Relaxed structures from a DFT study of 2,2,6,6-tetramethyl-3,5-heptanedione (enol) adsorbed on amorphous Si3N4 with 4.3 NH2 and 4.3 NH per nm²

They can include metastable forms and reference structures, such as a clean host or a free molecule. Learned potentials proposed many of the starting structures, and made any amorphous part.

A slab (C11H76N92O2Si62), relaxed in r2SCAN+rVV10 with the first 78 atoms held:
243
Lattice="14.8504 0 0 -0.2059 15.6823 0 0 0 33" pbc="T T F"
H 13.02 4.703 5
H 5.492 12.544 5
H 11.577 2.737 5.169
H 2.224 5.796 5.18
H 4.048 10.578 5.169
H 9.546 13.637 5.18
H 4.895 0.087 5.398
H 6.408 2.757 5.417
H 12.217 7.928 5.398
H 13.73 10.598 5.417
H 0.223 4.558 5.589
H 7.545 12.399 5.589
H 4.157 3.87 5.727
H 11.479 11.711 5.727
H 0.017 7.137 5.786
H 7.34 14.978 5.786
Si 12.192 3.86 5.898
Si 4.664 11.701 5.898
H 9.923 7.277 6.009
H 2.395 15.118 6.009
H 13.265 0.943 6.179
H 5.737 8.784 6.179
N 12.342 7.451 6.282
N 4.814 15.292 6.282
H 1.965 1.413 6.474
N 8.97 2.868 6.483
N 0.587 4.529 6.536
Si 2.178 5.07 6.478
H 9.287 9.254 6.474
N 1.441 10.709 6.483
N 7.909 12.37 6.536
Si 9.501 12.911 6.478
N 3.631 4.099 6.553
H 8.647 6.42 6.608
H 5.314 6.986 6.606
N 10.953 11.94 6.553
H 1.118 14.262 6.608
H 12.636 14.827 6.606
Si 7.124 2.7 6.714
N 10.98 4.927 6.706
Si 14.446 10.541 6.714
N 3.452 12.768 6.706
N 5.484 6.014 6.828
N 12.807 13.855 6.828
Si 10.975 6.671 6.867
Si 13.918 7.426 6.882
Si 3.447 14.512 6.867
Si 6.389 15.267 6.882
N 8.33 5.551 7.019
N 0.802 13.392 7.019
N 13.073 3.293 7.276
N 5.545 11.134 7.276
N 2.119 1.667 7.433
Si 9.514 4.366 7.401
N 9.441 9.508 7.433
Si 1.986 12.207 7.401
N 6.909 1.189 7.522
Si 13.011 1.568 7.501
N 14.232 9.03 7.522
Si 5.483 9.409 7.501
Si 4.238 5.205 7.707
Si 11.56 13.046 7.707
Si 14.318 4.451 7.774
Si 6.811 5.541 7.783
N 2.79 6.118 7.84
Si 6.79 12.292 7.774
Si 14.133 13.382 7.783
N 10.112 13.959 7.84
Si 9.845 1.893 7.914
N 6.641 3.792 7.904
Si 2.317 9.735 7.914
N 13.963 11.633 7.904
N 11.346 1.037 7.985
N 3.818 8.878 7.985
N 14.023 6.166 8.137
N 6.495 14.007 8.137
N 10.729 7.092 8.543
N 3.201 14.934 8.543
Si 3.136 1.029 8.629
N 14.388 1.174 8.56
Si 0.963 2.198 8.613
Si 10.457 8.861 8.618
N 6.859 8.967 8.608
Si 8.262 10.002 8.618
N 9.876 3.382 8.771
Si 2.902 7.55 8.838
N 2.325 11.233 8.79
Si 10.225 15.388 8.83
N 9.027 0.704 8.882
N 1.495 8.552 8.893
N 4.613 1.701 9.001
Si 5.55 3.1 9.04
N 0.455 3.798 8.989
N 11.926 9.533 9.01
Si 12.863 10.937 9.039
N 7.771 11.614 8.986
Si 7.383 1.077 9.209
Si 14.697 8.928 9.222
N 4.707 4.561 9.34
N 12.005 12.379 9.341
N 13.744 14.233 9.313
N 6.56 6.36 9.377
N 2.145 1.874 9.807
Si 13.783 6.349 9.823
N 9.433 9.625 9.816
Si 6.256 14.198 9.816
Si 14.515 0.038 9.894
Si 7.044 7.849 10.044
N 6.8 2.472 10.075
Si 10.98 6.264 10.113
N 14.098 10.326 10.104
Si 3.48 14.116 10.101
N 6.344 0.119 10.249
N 12.487 5.346 10.293
N 13.656 7.957 10.253
N 4.962 13.19 10.26
Si 10.18 3.402 10.428
N 10.847 15.214 10.447
Si 5.763 5.343 10.532
N 3.53 7.392 10.452
Si 2.638 11.27 10.456
Si 13.044 13.218 10.508
Si 4.921 1.025 10.614
Si 0.711 4.355 10.607
N 0.38 5.985 10.588
Si 12.221 8.85 10.627
Si 8.016 12.216 10.588
N 7.721 13.852 10.553
N 0.9 15.162 10.614
N 9.898 5.085 10.675
N 11.714 2.645 10.8
N 4.166 10.534 10.845
N 2.413 12.949 10.756
N 3.54 15.528 11.144
N 2.316 4.348 11.224
N 8.329 7.224 11.155
N 11.031 7.668 11.165
Si 9.989 10.538 11.219
N 9.636 12.203 11.161
N 13.694 0.75 11.266
Si 11.942 0.941 11.265
Si 2.692 2.679 11.255
N 6.155 8.66 11.303
Si 4.405 8.825 11.277
Si 12.727 3.961 11.356
N 7.12 4.661 11.428
Si 5.179 11.874 11.403
N 14.484 12.605 11.371
Si 0.983 13.638 11.427
H 7.857 14.32 11.444
N 9.091 2.616 11.485
Si 3.12 5.945 11.529
H 0.544 6.476 11.462
N 1.54 10.507 11.527
Si 10.425 13.776 11.517
N 4.347 2.361 11.578
Si 7.437 2.988 11.553
N 14.402 3.471 11.552
Si 8.544 5.583 11.617
N 11.616 10.16 11.598
Si -0.098 10.919 11.551
N 6.843 11.396 11.566
Si 2.138 0.133 11.842
N 4.767 5.688 11.891
N 12.071 13.503 11.891
Si 9.517 8.078 12.039
Si 14.696 1.897 12.215
H 9.525 2.084 12.232
Si 7.139 9.837 12.234
H 1.951 9.91 12.236
N 1.622 1.72 12.317
N 8.894 9.691 12.284
H 12.101 10.507 12.419
H 4.761 2.534 12.488
H 5.075 5.196 12.717
H 12.4 13.03 12.72
N 2.132 6.494 12.814
N 9.446 14.312 12.813
N 11.334 0.915 12.897
N 12.123 4.434 12.902
N 3.8 8.777 12.911
N 1.457 14.499 12.879
N 6.783 2.331 13.022
N 14.017 10.385 13.027
N 4.731 12.482 12.951
H 3.821 12.912 13.032
H 10.064 4.832 13.113
H 12.148 5.418 13.136
H 6.928 1.341 13.18
N 9.199 5.362 13.234
H 2.199 7.429 13.186
H 13.955 9.396 13.233
H 9.499 15.248 13.184
H 11.594 0.077 13.406
H 11.717 1.698 13.416
H 1.661 5.834 13.41
H 4.088 7.944 13.414
H 4.188 9.567 13.419
H 8.945 13.652 13.383
H 6.928 7.157 13.572
O 9.59 7.657 13.641
H 1.999 14.128 13.645
H 12.495 3.903 13.681
H 4.933 11.89 13.744
N 14.036 1.863 13.82
H 7.1 2.834 13.843
N 6.458 9.875 13.828
H 14.318 10.873 13.86
H 6.705 5.479 14.022
H 13.901 0.924 14.177
H 14.113 5.956 14.322
C 9.425 6.358 14.256
H 6.341 8.983 14.288
C 6.9 6.474 14.424
H 10.957 8.324 14.42
H 14.626 2.356 14.481
H 6.985 10.477 14.451
H 14.261 7.647 14.828
O 11.769 8.163 14.947
C 10.683 6.037 15.031
H 6.057 6.75 15.066
C 8.198 6.464 15.231
C 14.176 6.621 15.188
C 11.705 6.858 15.322
H 10.749 5.014 15.371
H 8.293 8.624 15.478
H 8.257 4.318 15.56
H 0.236 6.379 15.744
H 12.834 4.3 15.788
C 8.162 5.236 16.146
C 12.947 6.46 16.101
C 8.321 7.723 16.09
C 12.889 5.021 16.607
H 9.264 7.721 16.642
H 7.21 5.203 16.681
H 7.505 7.762 16.816
H 8.964 5.258 16.886
H 13.15 8.442 16.983
H 13.793 4.803 17.179
H 12.03 4.862 17.261
C 13.088 7.403 17.306
H 13.992 7.157 17.869
H 12.23 7.304 17.974

A slab (H56N92Si62), relaxed in r2SCAN+rVV10 with the first 78 atoms held:
210
Lattice="14.8504 0 0 -0.2059 15.6823 0 0 0 26" pbc="T T F"
H 13.02 4.703 5
H 5.492 12.544 5
H 11.577 2.737 5.169
H 2.224 5.796 5.18
H 4.048 10.578 5.169
H 9.546 13.637 5.18
H 4.895 0.087 5.398
H 6.408 2.757 5.417
H 12.217 7.928 5.398
H 13.73 10.598 5.417
H 0.223 4.558 5.589
H 7.545 12.399 5.589
H 4.157 3.87 5.727
H 11.479 11.711 5.727
H 0.017 7.137 5.786
H 7.34 14.978 5.786
Si 12.192 3.86 5.898
Si 4.664 11.701 5.898
H 9.923 7.277 6.009
H 2.395 15.118 6.009
H 13.265 0.943 6.179
H 5.737 8.784 6.179
N 12.342 7.451 6.282
N 4.814 15.292 6.282
H 1.965 1.413 6.474
N 8.97 2.868 6.483
N 0.587 4.529 6.536
Si 2.178 5.07 6.478
H 9.287 9.254 6.474
N 1.441 10.709 6.483
N 7.909 12.37 6.536
Si 9.501 12.911 6.478
N 3.631 4.099 6.553
H 8.647 6.42 6.608
H 5.314 6.986 6.606
N 10.953 11.94 6.553
H 1.118 14.262 6.608
H 12.636 14.827 6.606
Si 7.124 2.7 6.714
N 10.98 4.927 6.706
Si 14.446 10.541 6.714
N 3.452 12.768 6.706
N 5.484 6.014 6.828
N 12.807 13.855 6.828
Si 10.975 6.671 6.867
Si 13.918 7.426 6.882
Si 3.447 14.512 6.867
Si 6.389 15.267 6.882
N 8.33 5.551 7.019
N 0.802 13.392 7.019
N 13.073 3.293 7.276
N 5.545 11.134 7.276
N 2.119 1.667 7.433
Si 9.514 4.366 7.401
N 9.441 9.508 7.433
Si 1.986 12.207 7.401
N 6.909 1.189 7.522
Si 13.011 1.568 7.501
N 14.232 9.03 7.522
Si 5.483 9.409 7.501
Si 4.238 5.205 7.707
Si 11.56 13.046 7.707
Si 14.318 4.451 7.774
Si 6.811 5.541 7.783
N 2.79 6.118 7.84
Si 6.79 12.292 7.774
Si 14.133 13.382 7.783
N 10.112 13.959 7.84
Si 9.845 1.893 7.914
N 6.641 3.792 7.904
Si 2.317 9.735 7.914
N 13.963 11.633 7.904
N 11.346 1.037 7.985
N 3.818 8.878 7.985
N 14.023 6.166 8.137
N 6.495 14.007 8.137
N 10.729 7.092 8.543
N 3.201 14.934 8.543
Si 3.139 1.027 8.628
N 14.388 1.167 8.559
Si 0.962 2.193 8.616
Si 10.461 8.868 8.627
N 6.86 9.01 8.56
Si 8.285 10.035 8.616
N 9.859 3.39 8.786
Si 2.902 7.546 8.837
N 2.334 11.232 8.788
Si 10.225 15.387 8.838
N 9.028 0.708 8.889
N 1.5 8.55 8.891
N 4.623 1.684 8.998
Si 5.542 3.096 9.039
N 0.444 3.789 8.999
N 11.946 9.524 8.999
Si 12.865 10.937 9.04
N 7.772 11.632 8.996
Si 7.383 1.085 9.216
Si 14.705 8.926 9.217
N 4.678 4.535 9.343
N 6.42 6.387 9.316
N 12 12.376 9.344
N 13.743 14.227 9.316
N 2.149 1.867 9.807
Si 13.798 6.343 9.823
N 9.472 9.708 9.808
Si 6.271 14.185 9.823
Si 14.512 0.033 9.897
Si 6.986 7.873 9.896
N 6.788 2.483 10.094
Si 11.02 6.258 10.098
N 14.112 10.325 10.095
Si 3.495 14.101 10.101
N 6.358 0.112 10.253
N 12.508 5.327 10.275
N 13.681 7.953 10.255
N 4.98 13.166 10.269
Si 10.183 3.416 10.448
Si 5.721 5.369 10.511
N 3.517 7.37 10.457
Si 2.657 11.258 10.45
Si 13.043 13.211 10.511
N 10.842 15.212 10.458
Si 4.928 1.014 10.614
Si 0.7 4.337 10.624
N 0.389 5.971 10.595
N 8.426 7.311 10.618
Si 12.25 8.854 10.615
Si 8.028 12.183 10.62
N 7.716 13.817 10.592
N 0.898 15.153 10.618
N 9.95 5.095 10.749
N 11.712 2.663 10.818
N 4.182 10.505 10.835
N 2.425 12.936 10.759
N 11.079 7.667 11.148
N 3.549 15.514 11.141
N 2.306 4.33 11.24
N 9.632 12.172 11.242
N 13.687 0.746 11.264
Si 11.938 0.953 11.274
Si 2.693 2.665 11.259
N 6.162 8.588 11.265
Si 4.412 8.789 11.274
Si 10.014 10.505 11.263
Si 12.729 3.976 11.398
N 7.162 4.753 11.375
Si 8.52 5.782 11.423
Si 5.212 11.826 11.399
N 14.487 12.596 11.376
Si 0.991 13.627 11.426
N 9.082 2.642 11.504
Si 7.448 3.069 11.539
Si 3.103 5.924 11.536
H 0.544 6.463 11.47
N 1.556 10.491 11.514
Si -0.08 10.913 11.54
Si 10.427 13.768 11.542
H 7.856 14.306 11.47
N 4.343 2.339 11.582
N 14.396 3.461 11.589
N 11.663 10.176 11.585
N 6.874 11.305 11.579
Si 2.145 0.119 11.841
Si 9.465 7.955 11.843
N 4.753 5.663 11.899
N 12.078 13.505 11.899
Si 14.697 1.874 12.23
H 9.504 2.095 12.247
Si 7.168 9.724 12.223
H 1.969 9.908 12.234
N 1.625 1.705 12.316
N 8.944 9.542 12.317
H 12.124 10.438 12.45
H 4.799 2.594 12.451
H 5.081 5.166 12.716
H 12.408 13.021 12.721
N 2.123 6.487 12.824
N 9.462 14.329 12.835
N 11.33 0.954 12.904
N 9.002 6.633 12.879
N 3.816 8.758 12.912
N 1.471 14.483 12.879
N 6.752 2.507 13.032
N 12.204 4.486 12.96
H 11.727 5.371 13.039
N 14.072 10.355 13.034
N 4.789 12.42 12.958
H 3.876 12.836 13.07
H 6.863 1.521 13.24
H 2.214 7.419 13.196
H 9.514 15.276 13.178
H 14.201 9.375 13.257
H 11.661 1.782 13.393
H 1.674 5.824 13.435
H 4.095 7.922 13.414
H 4.22 9.54 13.419
H 8.946 13.686 13.411
H 11.602 0.148 13.454
H 9.578 6.228 13.603
H 2.035 14.105 13.626
H 12.813 4.309 13.744
N 14.078 1.781 13.841
H 7.051 3.037 13.84
N 6.524 9.66 13.832
H 14.351 10.903 13.838
H 5.035 11.843 13.75
H 13.849 0.838 14.13
H 6.404 8.713 14.172
H 14.721 2.163 14.524
H 7.12 10.144 14.494
